Relaxed structures from a DFT study of these cases:
- Zn on In's site with added H near the interface of amorphous Al2O3 on bixbyite In2O3(001)
- Zn on In's site near the interface of amorphous Al2O3 on bixbyite In2O3(001)

They can include metastable forms and reference structures, such as a clean host or a free molecule. Learned potentials proposed many of the starting structures, and made any amorphous part.

A periodic cell (Al44HIn47O138Zn, charge +2), relaxed in HSE06:
231
Lattice="10.1571 0 0 0 10.1571 0 0 0 26.5713" pbc="T T T"
O 9.639 3.237 0.003
O 6.477 4.003 0.177
O 1.997 4.506 0.296
O 3.911 9.507 0.368
In 2.728 7.8 0.953
In 7.912 2.702 1.117
In 0.12 4.966 1.093
In 7.651 7.768 1.147
In 0.254 9.852 1.077
In 5.34 0.588 1.241
In 2.748 2.786 1.25
In 5.404 5.444 1.286
O 9.352 1.248 2.114
O 6.355 9.104 2.14
O 4.228 4.058 2.247
O 1.222 6.44 2.162
O 4.045 6.807 2.34
O 1.748 9.179 2.426
O 8.777 4.141 2.498
O 9.11 8.666 2.498
O 3.704 1.347 2.556
O 6.54 1.738 2.636
O 6.84 6.359 2.551
O 1.412 3.634 2.698
In 7.861 0.131 3.32
In 2.682 5.259 3.303
In 4.948 2.685 3.749
In 10.009 2.685 3.675
In 0.515 7.771 3.658
In 5.561 7.777 3.663
In 2.697 0.164 3.985
In 7.831 5.234 4.07
O 1.374 1.708 4.837
O 6.466 3.692 4.82
O 4.046 8.732 4.761
O 8.778 1.279 4.877
O 3.679 4.15 4.907
O 1.767 6.367 4.894
O 9.149 6.817 4.88
O 6.83 9.199 4.87
O 1.29 9.122 5.223
O 4.125 1.348 5.281
O 9.229 4.05 5.285
O 6.368 6.45 5.264
In 0.185 0.513 6.209
In 2.704 2.719 6.199
In 7.796 2.687 6.195
In 5.227 4.908 6.201
In 0.205 5.599 6.231
In 2.715 7.787 6.204
In 7.786 7.793 6.222
In 5.256 9.97 6.183
O 6.365 1.352 7.177
O 1.294 4.069 7.207
O 4.138 6.442 7.215
O 9.215 9.143 7.184
O 6.786 4.097 7.524
O 3.689 9.213 7.543
O 1.727 1.312 7.587
O 6.452 8.751 7.638
O 9.127 1.751 7.662
O 4.037 3.667 7.66
O 8.8 6.398 7.727
O 1.384 6.837 7.662
In 7.779 0.176 8.382
In 2.713 5.242 8.421
In 0.511 2.738 8.744
In 5.553 2.674 8.725
In 4.92 7.797 8.729
In 10.032 7.868 8.739
In 7.711 5.181 9.017
In 2.71 0.202 9.063
O 6.791 1.273 9.927
O 4.018 1.737 9.935
O 9.12 3.782 9.879
O 6.543 6.807 9.867
O 1.361 8.858 9.858
O 8.733 9.216 9.945
O 1.772 4.096 9.96
O 3.689 6.402 9.955
O 6.332 4.056 10.286
O 4.122 9.154 10.291
O 1.228 1.401 10.38
O 9.618 6.702 10.759
In 7.768 2.683 11.21
Zn 0.264 4.621 11.197
In 2.683 7.869 11.213
In 5.172 0.548 11.317
In 2.672 2.696 11.338
In 5.21 5.592 11.273
In 7.678 7.912 11.329
In 0.109 10.05 11.315
O 0.567 6.604 11.741
H 8.088 5.107 11.955
O 4.113 4.036 12.232
O 6.214 9.156 12.274
O 9.174 1.53 12.403
O 8.516 4.395 12.453
O 6.403 1.829 12.611
O 6.729 6.396 12.596
O 1.637 9.108 12.642
O 1.291 3.763 12.745
O 3.859 6.834 12.672
O 9.025 8.933 12.678
O 3.563 1.304 12.845
In 7.58 0.179 13.503
In 2.71 5.22 13.466
In 0.28 7.742 13.764
In 4.889 2.696 13.867
In 5.439 7.727 13.94
In 10.065 2.686 13.96
In 7.76 5.337 14.258
In 2.519 10.153 14.278
O 1.659 6.447 14.805
O 8.769 7.04 14.815
O 3.788 4.218 14.886
O 6.872 8.963 14.921
O 4.104 8.993 14.98
O 1.029 1.346 15.076
O 6.647 3.551 15.109
O 8.637 1.115 15.226
O 5.777 1.202 15.166
O 9.281 4.144 15.2
O 5.979 6.093 15.247
O 1.014 8.915 15.436
Al 7.199 1.982 15.808
Al 7.925 8.092 15.974
Al 4.769 0.074 16.072
Al 10.086 0.133 16.114
O 3.323 1.112 16.193
O 1.509 3.761 16.293
Al 5.97 4.713 16.304
Al 3.083 4.572 16.441
Al 1.507 7.253 16.49
Al 10.125 4.7 16.646
Al 1.888 1.983 16.715
O 9.083 9.039 16.947
O 0.008 6.417 17.082
O 4.634 3.981 17.213
O 2.737 6.037 17.344
O 7.428 4.845 17.38
O 7.02 7.537 17.354
O 0.637 0.997 17.544
O 7.221 2.027 17.555
O 5.536 9.856 17.585
O 1.431 8.343 17.997
O 9.69 3.823 18.203
O 2.431 2.808 18.375
Al 7.931 3.417 18.418
Al 7.599 6.284 18.415
Al 9.833 8.129 18.378
Al 5.826 8.228 18.58
Al 6.467 0.768 18.731
Al 4.148 3.16 18.701
O 4.098 7.826 18.784
Al 3.079 6.097 19.184
Al 0.767 0.661 19.303
Al 1.013 3.575 19.263
Al 2.642 8.667 19.265
O 4.979 1.757 19.408
O 6.252 6.59 19.446
O 8.924 6.927 19.438
O 6.786 9.37 19.599
O 9.735 9.511 19.611
O 2.478 0.208 19.726
O 6.883 3.899 19.715
O 4.141 4.612 19.694
O 1.652 5.035 19.937
O 7.703 1.424 20.007
O 0.32 2.18 20.144
O 2.249 7.319 20.318
Al 5.996 5.375 20.688
Al 8.222 9.824 20.663
Al 3.982 0.984 20.832
Al 6.541 2.556 20.944
Al 8.609 6.79 21.267
O 3.175 2.498 21.509
Al 3.838 4.302 21.517
O 4.475 6.182 21.455
Al 9.323 2.255 21.581
Al 1.676 6.188 21.6
O 5.596 1.212 21.757
O 5.539 3.912 21.801
O 7.405 5.645 21.758
O 7.909 8.368 21.802
O 3.792 9.492 21.789
O 9.219 0.524 21.997
O 10.095 6.148 22.011
O 7.821 2.932 22.106
Al 4.049 7.692 22.242
O 0.183 3.392 22.485
O 2.425 4.697 22.483
Al 1.862 2.869 22.771
O 1.546 0.981 22.93
O 2.437 7.357 22.864
Al 7.03 4.227 23.116
Al 2.985 10.152 23.219
Al 0.055 0.089 23.4
Al 10.039 4.965 23.402
Al 6.986 8.32 23.374
Al 5.784 1.196 23.504
O 5.267 7.779 23.561
O 0.166 8.593 23.971
O 6.966 10.045 23.998
O 4.157 0.933 24.133
O 6.227 2.74 24.183
O 8.516 4.69 24.183
O 6.202 5.397 24.189
O 8.01 7.414 24.458
Al 1.812 7.713 24.545
O 1.696 3.213 24.558
O 0.934 5.89 24.564
O 2.546 9.364 24.675
O 9.55 1.083 24.773
Al 4.898 6.374 24.899
O 4.139 4.597 25.227
Al 2.369 4.908 25.213
Al 7.568 5.835 25.255
Al 7.993 0.377 25.386
Al 9.511 7.811 25.415
O 3.191 6.821 25.486
Al 0.526 2.293 25.56
Al 5.303 3.295 25.574
Al 3.275 0.496 25.758
O 6.084 6.726 26.313
O 0.934 8.097 26.349
O 8.677 9.179 26.335
O 4.263 2.03 26.441
O 1.641 1.209 26.524
O 7.006 1.175 26.539
O 8.849 6.365 26.557

A periodic cell (Al44HIn47O138Zn, charge +2), relaxed in HSE06:
231
Lattice="10.1571 0 0 0 10.1571 0 0 0 26.5713" pbc="T T T"
O 9.636 3.237 0.008
O 6.475 4.003 0.181
O 1.995 4.506 0.3
O 3.91 9.506 0.372
In 2.726 7.8 0.958
In 7.911 2.702 1.121
In 0.118 4.965 1.098
In 0.253 9.852 1.082
In 5.338 0.587 1.246
In 7.649 7.768 1.152
In 2.746 2.785 1.255
In 5.402 5.444 1.291
O 9.351 1.248 2.118
O 6.353 9.104 2.144
O 1.22 6.44 2.166
O 4.226 4.057 2.251
O 4.044 6.807 2.344
O 1.747 9.179 2.43
O 8.775 4.141 2.502
O 9.108 8.666 2.502
O 3.702 1.346 2.56
O 6.538 1.738 2.641
O 6.839 6.359 2.556
O 1.41 3.634 2.703
In 7.859 0.13 3.324
In 2.68 5.258 3.307
In 10.008 2.685 3.68
In 0.514 7.771 3.663
In 5.56 7.777 3.668
In 4.946 2.685 3.753
In 2.696 0.164 3.989
In 7.829 5.234 4.075
O 1.372 1.708 4.841
O 6.465 3.692 4.824
O 4.044 8.732 4.766
O 8.776 1.278 4.881
O 3.677 4.15 4.911
O 1.765 6.367 4.898
O 9.148 6.817 4.884
O 6.829 9.199 4.874
O 1.288 9.121 5.227
O 4.123 1.348 5.285
O 9.227 4.05 5.29
O 6.366 6.449 5.269
In 0.184 0.513 6.213
In 2.703 2.719 6.203
In 7.795 2.686 6.199
In 5.225 4.908 6.205
In 0.203 5.599 6.235
In 2.713 7.787 6.208
In 7.785 7.793 6.227
In 5.254 9.97 6.187
O 6.363 1.351 7.181
O 1.293 4.069 7.211
O 4.136 6.442 7.219
O 9.213 9.143 7.188
O 6.784 4.096 7.528
O 3.687 9.213 7.547
O 1.725 1.312 7.591
O 6.45 8.75 7.642
O 9.125 1.751 7.667
O 4.035 3.667 7.665
O 8.798 6.398 7.732
O 1.382 6.837 7.667
In 7.778 0.175 8.386
In 2.712 5.242 8.425
In 0.509 2.738 8.748
In 5.551 2.673 8.729
In 4.918 7.797 8.734
In 10.03 7.868 8.744
In 7.709 5.18 9.021
In 2.709 0.202 9.067
O 6.79 1.272 9.931
O 4.016 1.737 9.94
O 9.118 3.782 9.882
O 6.542 6.807 9.871
O 1.36 8.858 9.862
O 8.732 9.215 9.95
O 1.769 4.097 9.964
O 3.688 6.402 9.959
O 6.33 4.055 10.29
O 4.12 9.154 10.296
O 1.226 1.401 10.385
O 9.622 6.701 10.764
In 7.766 2.683 11.214
Zn 0.26 4.622 11.201
In 2.681 7.868 11.217
In 5.171 0.548 11.321
In 2.671 2.697 11.342
In 5.209 5.592 11.277
In 7.677 7.912 11.333
In 0.107 10.05 11.319
O 0.571 6.607 11.748
H 8.086 5.106 11.96
O 4.112 4.036 12.236
O 6.213 9.156 12.278
O 9.172 1.53 12.408
O 8.515 4.394 12.458
O 6.401 1.829 12.615
O 6.728 6.396 12.6
O 1.636 9.11 12.647
O 1.289 3.763 12.749
O 3.858 6.835 12.677
O 9.024 8.932 12.682
O 3.562 1.304 12.85
In 7.579 0.179 13.507
In 2.708 5.221 13.469
In 0.279 7.743 13.769
In 4.888 2.696 13.871
In 5.438 7.728 13.944
In 10.063 2.687 13.963
In 7.759 5.337 14.262
In 2.517 10.154 14.282
O 1.658 6.447 14.81
O 8.768 7.04 14.82
O 3.787 4.219 14.89
O 6.87 8.963 14.925
O 4.103 8.994 14.985
O 1.028 1.347 15.081
O 6.646 3.552 15.113
O 8.635 1.115 15.23
O 5.774 1.203 15.171
O 9.28 4.144 15.204
O 5.978 6.094 15.251
O 1.013 8.915 15.441
Al 7.197 1.982 15.812
Al 7.923 8.093 15.979
Al 4.767 0.075 16.076
Al 10.085 0.134 16.118
O 3.321 1.112 16.198
O 1.507 3.761 16.298
Al 5.969 4.714 16.308
Al 3.081 4.573 16.445
Al 1.506 7.254 16.494
Al 1.886 1.984 16.719
Al 10.124 4.7 16.651
O 9.081 9.039 16.952
O 0.006 6.418 17.087
O 4.632 3.982 17.217
O 2.736 6.038 17.349
O 7.427 4.845 17.384
O 7.018 7.538 17.358
O 0.635 0.997 17.549
O 7.219 2.027 17.559
O 5.534 9.856 17.589
O 1.429 8.344 18.002
O 9.688 3.824 18.208
O 2.429 2.808 18.38
Al 7.929 3.417 18.422
Al 7.597 6.285 18.42
Al 9.832 8.13 18.383
Al 5.824 8.228 18.584
Al 6.465 0.769 18.735
Al 4.146 3.16 18.705
O 4.097 7.827 18.79
Al 3.078 6.097 19.189
Al 0.765 0.661 19.308
Al 1.011 3.575 19.267
Al 2.64 8.667 19.27
O 4.977 1.757 19.412
O 8.922 6.927 19.443
O 6.25 6.59 19.451
O 6.785 9.37 19.604
O 9.733 9.511 19.616
O 2.476 0.208 19.731
O 6.881 3.899 19.719
O 4.14 4.612 19.698
O 1.652 5.034 19.942
O 7.701 1.424 20.011
O 0.318 2.18 20.149
O 2.246 7.32 20.322
Al 5.994 5.375 20.692
Al 8.22 9.824 20.667
Al 3.98 0.984 20.837
Al 6.539 2.556 20.948
Al 8.607 6.79 21.272
O 3.173 2.498 21.514
Al 3.837 4.302 21.521
O 4.472 6.182 21.458
Al 9.321 2.256 21.586
Al 1.675 6.188 21.605
O 5.594 1.212 21.762
O 5.537 3.912 21.805
O 7.403 5.645 21.763
O 7.907 8.368 21.807
O 3.79 9.492 21.793
O 9.217 0.524 22.002
O 10.093 6.148 22.015
O 7.819 2.932 22.11
Al 4.047 7.692 22.247
O 0.181 3.392 22.49
O 2.423 4.697 22.488
Al 1.861 2.87 22.776
O 1.544 0.981 22.934
O 2.436 7.357 22.868
Al 7.028 4.227 23.121
Al 2.982 10.152 23.224
Al 0.053 0.089 23.405
Al 10.037 4.965 23.407
Al 6.984 8.32 23.379
Al 5.782 1.196 23.509
O 5.265 7.779 23.565
O 0.164 8.593 23.975
O 6.964 10.045 24.002
O 4.155 0.933 24.137
O 6.225 2.74 24.188
O 8.514 4.69 24.187
O 6.2 5.397 24.193
O 8.008 7.414 24.463
Al 1.81 7.713 24.55
O 1.694 3.213 24.563
O 0.932 5.89 24.569
O 2.543 9.364 24.679
O 9.549 1.083 24.778
Al 4.896 6.373 24.904
O 4.137 4.597 25.231
Al 2.367 4.908 25.218
Al 7.566 5.835 25.26
Al 7.991 0.377 25.391
Al 9.509 7.811 25.42
O 3.189 6.82 25.49
Al 0.524 2.293 25.565
Al 5.301 3.295 25.579
Al 3.273 0.496 25.763
O 6.082 6.726 26.318
O 8.675 9.179 26.34
O 4.261 2.03 26.445
O 0.933 8.097 26.353
O 1.639 1.209 26.529
O 7.004 1.175 26.543
O 8.848 6.365 26.562

A periodic cell (Al44HIn47O138Zn), relaxed in HSE06:
231
Lattice="10.1571 0 0 0 10.1571 0 0 0 26.5713" pbc="T T T"
O 6.434 3.994 0.177
O 1.94 4.495 0.26
O 3.863 9.493 0.364
In 2.67 7.787 0.96
In 7.863 2.694 1.127
In 0.081 4.954 1.093
In 0.205 9.847 1.082
In 2.706 2.796 1.25
In 7.608 7.764 1.152
In 5.282 0.581 1.256
In 5.349 5.441 1.276
O 9.305 1.251 2.106
O 1.189 6.438 2.146
O 6.307 9.101 2.132
O 4.182 4.054 2.251
O 3.999 6.801 2.332
O 1.706 9.179 2.421
O 8.731 4.14 2.487
O 6.789 6.353 2.528
O 9.069 8.675 2.475
O 3.654 1.351 2.561
O 6.486 1.738 2.635
O 1.361 3.64 2.686
In 7.817 0.136 3.333
In 2.643 5.252 3.327
In 9.97 2.684 3.694
In 0.474 7.769 3.656
In 5.511 7.777 3.672
In 4.904 2.691 3.778
In 2.653 0.168 4.007
In 7.783 5.236 4.068
O 6.431 3.696 4.831
O 9.097 6.818 4.797
O 3.996 8.738 4.76
O 8.738 1.287 4.87
O 1.342 1.718 4.853
O 3.643 4.146 4.926
O 1.717 6.368 4.884
O 6.779 9.204 4.852
O 6.304 6.452 5.234
O 1.244 9.124 5.214
O 4.085 1.349 5.29
O 9.201 4.046 5.263
In 0.148 0.515 6.237
In 7.771 2.714 6.236
In 0.148 5.598 6.232
In 2.662 7.784 6.222
In 7.744 7.795 6.205
In 5.22 9.982 6.211
In 2.674 2.72 6.255
In 5.2 4.919 6.252
O 6.333 1.379 7.178
O 1.255 4.067 7.245
O 4.074 6.449 7.208
O 9.171 9.136 7.171
O 8.717 6.377 7.529
O 3.631 9.22 7.54
O 1.7 1.308 7.609
O 9.113 1.743 7.639
O 6.779 4.144 7.553
O 6.4 8.773 7.617
O 4.006 3.685 7.702
O 1.324 6.827 7.651
In 7.748 0.189 8.398
In 2.644 5.246 8.479
In 4.851 7.81 8.74
In 0.472 2.737 8.808
In 5.58 2.726 8.775
In 9.933 7.801 8.751
In 2.671 0.176 9.106
In 7.772 5.266 9.082
O 9.083 3.706 9.833
O 6.398 6.843 9.819
O 6.795 1.312 9.936
O 4.026 1.738 9.917
O 1.319 8.774 9.878
O 8.721 9.249 9.925
O 3.625 6.396 9.959
O 1.652 4.156 10.085
O 6.365 4.084 10.304
O 9.168 6.481 10.291
O 4.075 9.164 10.311
O 1.259 1.378 10.377
Zn 0.041 5.025 11.167
In 7.732 7.801 11.248
In 5.208 0.544 11.304
In 2.701 2.717 11.288
In 7.825 2.761 11.264
In 5.255 5.627 11.252
In 2.656 7.809 11.273
In 0.118 10.001 11.294
O 4.115 4.077 12.151
O 6.294 9.148 12.212
O 1.228 6.341 12.338
O 9.161 1.36 12.368
O 6.442 1.839 12.614
O 8.895 4.133 12.609
O 6.813 6.365 12.578
O 9.097 8.768 12.62
O 1.676 9.162 12.648
O 4.054 6.921 12.656
O 3.629 1.318 12.837
O 1.582 3.386 13.121
In 7.671 0.123 13.408
In 2.789 5.361 13.372
In 0.386 7.707 13.749
In 4.952 2.733 13.834
H 2.15 2.994 13.799
In 9.866 2.681 13.945
In 5.545 7.751 13.914
In 7.905 5.301 14.091
In 2.567 0.026 14.263
O 3.76 4.18 14.78
O 8.922 6.966 14.846
O 7.005 8.948 14.866
O 4.178 9.039 14.975
O 1.053 1.375 15.069
O 6.718 3.557 15.069
O 8.669 1.122 15.193
O 5.796 1.231 15.196
O 6.114 6.121 15.21
O 2.183 6.27 15.25
O 9.308 4.142 15.35
O 1.105 8.859 15.415
Al 7.238 1.987 15.791
Al 8.012 8.049 15.935
Al 0.005 0.137 16.085
Al 4.774 0.127 16.082
O 3.333 1.142 16.248
Al 6.053 4.737 16.241
Al 3.051 4.902 16.274
O 1.588 3.843 16.407
Al 1.913 2.065 16.726
Al 0.043 4.749 16.72
Al 1.669 7.276 16.657
O 9.145 9.04 16.91
O 4.638 4.091 17.094
O 0.108 6.482 17.179
O 7.065 7.588 17.345
O 7.463 4.867 17.395
O 0.638 1.05 17.527
O 7.295 2.052 17.556
O 2.84 6.091 17.637
O 5.574 9.887 17.578
O 1.464 8.478 18.014
O 9.762 3.921 18.317
Al 7.996 3.462 18.413
Al 7.594 6.314 18.399
Al 9.867 8.124 18.354
O 2.458 2.767 18.455
Al 4.178 3.2 18.545
Al 5.856 8.286 18.569
Al 6.504 0.806 18.717
O 4.143 7.979 18.962
Al 0.761 0.691 19.269
Al 1.102 3.576 19.346
Al 2.602 8.7 19.341
O 5.008 1.808 19.373
Al 3.353 6.205 19.388
O 6.217 6.59 19.398
O 8.906 6.945 19.442
O 4.295 4.56 19.645
O 6.822 9.399 19.589
O 9.742 9.525 19.6
O 6.935 3.9 19.721
O 2.46 0.25 19.757
O 7.715 1.438 20.041
O 0.305 2.181 20.159
O 1.89 4.87 20.242
O 2.115 7.316 20.299
Al 5.945 5.311 20.593
Al 8.241 9.827 20.652
Al 3.93 1.014 20.773
Al 6.489 2.566 20.918
O 4.287 6.258 21.207
Al 8.57 6.779 21.25
Al 3.689 4.24 21.406
O 3.098 2.476 21.504
Al 9.262 2.261 21.553
Al 1.673 6.16 21.638
O 5.532 1.229 21.735
O 7.313 5.673 21.73
O 5.449 3.946 21.784
O 7.9 8.368 21.792
O 3.741 9.5 21.778
O 9.184 0.532 22.01
O 10.06 6.116 21.992
O 7.758 2.941 22.109
Al 3.991 7.717 22.191
O 0.147 3.39 22.485
O 2.492 4.673 22.676
Al 1.824 2.862 22.807
O 2.407 7.35 22.863
O 1.5 0.979 22.951
Al 6.945 4.241 23.086
Al 2.944 0.004 23.208
Al 6.945 8.309 23.337
Al 0.011 0.089 23.406
Al 9.973 4.957 23.395
Al 5.732 1.202 23.48
O 5.229 7.738 23.479
O 0.123 8.587 23.964
O 6.904 10.036 23.979
O 4.114 0.931 24.13
O 6.164 2.741 24.174
O 8.443 4.697 24.16
O 6.135 5.396 24.177
O 7.957 7.412 24.439
Al 1.768 7.71 24.544
O 1.638 3.165 24.587
O 0.87 5.88 24.554
O 2.509 9.358 24.661
O 9.492 1.068 24.782
Al 4.834 6.353 24.898
Al 2.322 4.871 25.154
Al 7.505 5.838 25.242
O 4.104 4.59 25.288
Al 7.927 0.363 25.38
Al 9.46 7.8 25.405
O 3.143 6.819 25.462
Al 0.466 2.268 25.581
Al 5.261 3.276 25.585
Al 3.226 0.485 25.758
O 6.029 6.723 26.294
O 0.887 8.09 26.334
O 8.62 9.167 26.32
O 4.21 2.015 26.442
O 1.587 1.185 26.534
O 6.945 1.171 26.53
O 8.795 6.362 26.541
O 9.576 3.23 26.568

A periodic cell (Al44HIn47O138Zn, charge +1, net moment 1 μB), relaxed in HSE06:
231
Lattice="10.1571 0 0 0 10.1571 0 0 0 26.5713" pbc="T T T"
O 9.593 3.224 -0.002
O 6.452 3.991 0.172
O 1.955 4.503 0.268
O 3.876 9.489 0.36
In 2.687 7.783 0.948
In 7.876 2.688 1.117
In 0.087 4.956 1.079
In 7.616 7.757 1.143
In 0.218 9.837 1.074
In 5.298 0.574 1.243
In 2.714 2.789 1.235
In 5.361 5.434 1.267
O 9.316 1.237 2.105
O 1.189 6.432 2.15
O 6.32 9.094 2.134
O 4.194 4.047 2.238
O 4.011 6.795 2.329
O 1.716 9.168 2.42
O 3.667 1.341 2.549
O 8.745 4.133 2.488
O 6.802 6.345 2.535
O 9.077 8.656 2.488
O 6.503 1.727 2.631
O 1.377 3.629 2.682
In 7.828 0.122 3.321
In 2.65 5.247 3.302
In 9.981 2.677 3.673
In 0.486 7.763 3.655
In 5.528 7.766 3.66
In 4.914 2.678 3.751
In 2.666 0.158 3.984
In 7.799 5.225 4.062
O 1.349 1.706 4.832
O 6.439 3.683 4.814
O 4.016 8.726 4.754
O 8.751 1.273 4.868
O 3.651 4.138 4.902
O 1.737 6.362 4.878
O 9.117 6.807 4.859
O 6.796 9.19 4.861
O 6.334 6.44 5.248
O 1.261 9.116 5.215
O 4.097 1.337 5.276
O 9.203 4.04 5.271
In 0.165 0.514 6.215
In 2.682 2.707 6.215
In 7.772 2.682 6.2
In 5.201 4.899 6.209
In 0.179 5.586 6.222
In 2.689 7.779 6.202
In 7.752 7.783 6.216
In 5.227 9.964 6.193
O 6.34 1.351 7.172
O 1.276 4.061 7.2
O 4.108 6.438 7.202
O 9.184 9.136 7.162
O 6.77 4.098 7.521
O 3.656 9.204 7.543
O 1.709 1.297 7.589
O 9.112 1.744 7.649
O 1.354 6.828 7.638
O 6.42 8.748 7.63
O 4.021 3.663 7.66
O 8.763 6.383 7.671
In 7.757 0.174 8.381
In 2.693 5.242 8.434
In 5.541 2.678 8.745
In 4.882 7.793 8.743
In 10.006 7.862 8.713
In 0.492 2.744 8.764
In 7.715 5.175 9.022
In 2.684 0.175 9.09
O 6.503 6.806 9.837
O 6.785 1.275 9.921
O 4.004 1.727 9.926
O 9.113 3.764 9.866
O 1.342 8.79 9.885
O 8.734 9.22 9.925
O 1.735 4.117 9.962
O 3.68 6.394 9.951
O 6.347 4.055 10.283
O 4.098 9.147 10.31
O 1.229 1.377 10.351
O 9.396 6.51 10.461
In 7.797 2.686 11.204
Zn 0.307 4.822 11.245
In 5.168 0.551 11.325
In 2.653 2.697 11.332
In 5.237 5.602 11.278
In 2.682 7.816 11.286
In 7.679 7.892 11.284
In 0.127 10.031 11.309
H 8.077 5.087 12.001
O 4.108 4.044 12.153
O 6.263 9.172 12.248
O 1.205 6.439 12.273
O 9.172 1.476 12.402
O 8.579 4.388 12.456
O 6.423 1.848 12.601
O 6.834 6.37 12.575
O 9.078 8.841 12.628
O 1.675 9.194 12.647
O 1.287 3.659 12.726
O 4.028 6.866 12.68
O 3.613 1.311 12.836
In 2.686 5.265 13.357
In 7.639 0.179 13.46
In 4.911 2.737 13.844
In 0.383 7.739 13.751
In 5.502 7.742 13.939
In 10.09 2.664 13.965
In 2.583 0.027 14.276
In 7.847 5.343 14.268
O 3.796 4.234 14.779
O 8.911 7.017 14.85
O 6.981 8.947 14.872
O 4.177 9.04 14.985
O 1.093 1.347 15.09
O 6.716 3.57 15.097
O 8.696 1.132 15.204
O 5.828 1.225 15.164
O 9.367 4.16 15.236
O 6.073 6.123 15.249
O 2.107 6.245 15.221
O 1.1 8.86 15.419
Al 7.256 1.997 15.793
Al 8.009 8.093 15.958
Al 0.015 0.132 16.106
Al 4.805 0.128 16.079
O 3.373 1.152 16.245
Al 6.003 4.723 16.277
Al 3.032 4.894 16.259
O 1.584 3.813 16.374
Al 1.946 2.053 16.747
Al 0.051 4.735 16.688
Al 1.641 7.256 16.653
O 9.146 9.057 16.933
O 4.604 4.066 17.107
O 0.081 6.459 17.16
O 7.075 7.583 17.347
O 7.466 4.859 17.375
O 0.662 1.04 17.534
O 7.291 2.049 17.552
O 2.823 6.083 17.611
O 5.596 9.88 17.571
O 1.453 8.456 18.013
O 9.758 3.898 18.274
Al 7.994 3.45 18.416
Al 7.61 6.305 18.396
Al 9.862 8.136 18.379
O 2.449 2.767 18.454
Al 4.168 3.186 18.566
Al 5.861 8.274 18.575
Al 6.506 0.799 18.723
O 4.141 7.963 18.938
Al 0.768 0.695 19.284
Al 1.09 3.582 19.336
Al 2.609 8.695 19.33
O 5.005 1.794 19.37
Al 3.328 6.188 19.38
O 6.226 6.582 19.387
O 8.914 6.943 19.446
O 6.82 9.393 19.596
O 9.744 9.532 19.61
O 6.934 3.905 19.715
O 4.285 4.555 19.65
O 2.466 0.245 19.754
O 7.713 1.439 20.03
O 0.302 2.191 20.157
O 1.869 4.891 20.208
O 2.124 7.321 20.299
Al 5.95 5.32 20.598
Al 8.239 9.831 20.661
Al 3.943 1.006 20.779
Al 6.502 2.568 20.92
O 4.301 6.255 21.207
Al 8.579 6.781 21.258
Al 3.714 4.237 21.419
O 3.111 2.476 21.502
Al 9.279 2.266 21.568
Al 1.677 6.16 21.633
O 5.547 1.229 21.734
O 7.319 5.676 21.73
O 5.465 3.945 21.784
O 7.908 8.37 21.797
O 3.753 9.498 21.777
O 9.189 0.536 22.012
O 10.067 6.117 21.997
O 7.774 2.949 22.103
Al 4.001 7.714 22.19
O 0.161 3.39 22.495
O 2.495 4.674 22.656
Al 1.839 2.861 22.808
O 1.509 0.978 22.946
O 2.416 7.348 22.861
Al 6.959 4.241 23.087
Al 2.952 0 23.206
Al 6.952 8.306 23.341
Al 0.022 0.085 23.403
Al 9.985 4.958 23.398
Al 5.743 1.198 23.481
O 5.236 7.734 23.482
O 0.133 8.583 23.963
O 6.914 10.031 23.981
O 4.123 0.928 24.127
O 6.177 2.739 24.17
O 8.455 4.694 24.162
O 6.146 5.393 24.18
O 7.967 7.408 24.443
Al 1.778 7.707 24.539
O 1.658 3.167 24.59
O 0.883 5.88 24.558
O 2.516 9.356 24.66
O 9.505 1.063 24.782
Al 4.847 6.357 24.896
Al 2.335 4.873 25.163
Al 7.517 5.832 25.242
O 4.115 4.592 25.289
Al 7.941 0.357 25.377
Al 9.472 7.796 25.403
O 3.155 6.82 25.464
Al 0.479 2.264 25.575
Al 5.274 3.277 25.578
Al 3.239 0.482 25.752
O 6.043 6.723 26.298
O 0.897 8.088 26.338
O 8.633 9.161 26.325
O 4.226 2.013 26.437
O 1.6 1.183 26.532
O 6.96 1.164 26.529
O 8.807 6.356 26.543
